Relaxed structures: Al0.1875Ga0.8125Sb/AlSb on InAs(001)

Each layer is strained to the substrate's lattice, and an alloy is one quasirandom cell.

A superlattice of the two layers (Al28Ga20Sb48), relaxed in r2SCAN:
96
Lattice="8.6069 0 0 0 8.6069 0 0 0 37.1869" pbc="T T T"
Al 0 0 0.765
Ga 4.303 0 0.764
Ga 0 4.303 0.764
Ga 4.303 4.303 0.76
Sb 2.162 0 2.308
Sb 6.444 0 2.308
Sb 2.156 4.303 2.299
Sb 6.451 4.303 2.299
Ga 2.161 2.154 3.839
Ga 6.445 2.154 3.839
Ga 2.161 6.453 3.839
Ga 6.445 6.453 3.839
Sb 0 2.152 5.365
Sb 4.303 2.154 5.389
Sb 0 6.455 5.365
Sb 4.303 6.453 5.389
Al 0 0 6.918
Ga 4.303 0 6.928
Al 0 4.303 6.917
Ga 4.303 4.303 6.927
Sb 2.158 0 8.47
Sb 6.449 0 8.47
Sb 2.16 4.303 8.466
Sb 6.447 4.303 8.466
Ga 2.161 2.155 10.005
Ga 6.446 2.155 10.005
Ga 2.161 6.452 10.005
Ga 6.446 6.452 10.005
Sb 0 2.159 11.531
Sb 4.303 2.152 11.55
Sb 0 6.447 11.531
Sb 4.303 6.455 11.55
Al 0 0 13.078
Ga 4.303 0 13.085
Ga 0 4.303 13.076
Ga 4.303 4.303 13.083
Sb 2.159 0 14.624
Sb 6.448 0 14.624
Sb 2.152 4.303 14.615
Sb 6.455 4.303 14.615
Ga 2.156 2.154 16.155
Ga 6.451 2.154 16.155
Ga 2.156 6.453 16.155
Ga 6.451 6.453 16.155
Sb 0 2.152 17.691
Sb 4.303 2.155 17.698
Sb 0 6.455 17.691
Sb 4.303 6.452 17.698
Al 0 0 19.247
Al 0 4.303 19.248
Al 4.303 0 19.25
Al 4.303 4.303 19.254
Sb 2.151 0 20.809
Sb 6.456 0 20.809
Sb 2.15 4.303 20.81
Sb 6.457 4.303 20.81
Al 2.151 2.151 22.369
Al 6.456 2.151 22.369
Al 2.151 6.455 22.369
Al 6.456 6.455 22.369
Sb 0 2.152 23.929
Sb 4.303 2.152 23.928
Sb 0 6.455 23.929
Sb 4.303 6.455 23.928
Al 0 0 25.489
Al 4.303 0 25.488
Al 0 4.303 25.489
Al 4.303 4.303 25.488
Sb 2.152 0 27.048
Sb 6.455 0 27.048
Sb 2.152 4.303 27.048
Sb 6.455 4.303 27.048
Al 2.152 2.152 28.608
Al 6.455 2.152 28.608
Al 2.152 6.455 28.608
Al 6.455 6.455 28.608
Sb 0 2.152 30.168
Sb 4.303 2.151 30.168
Sb 0 6.455 30.168
Sb 4.303 6.456 30.168
Al 0 0 31.729
Al 4.303 0 31.729
Al 0 4.303 31.728
Al 4.303 4.303 31.726
Sb 2.152 0 33.29
Sb 6.455 0 33.29
Sb 2.153 4.303 33.286
Sb 6.453 4.303 33.286
Al 2.153 2.154 34.848
Al 6.454 2.154 34.848
Al 2.153 6.453 34.848
Al 6.454 6.453 34.848
Sb 0 2.158 36.403
Sb 4.303 2.151 36.407
Sb 0 6.449 36.403
Sb 4.303 6.455 36.407
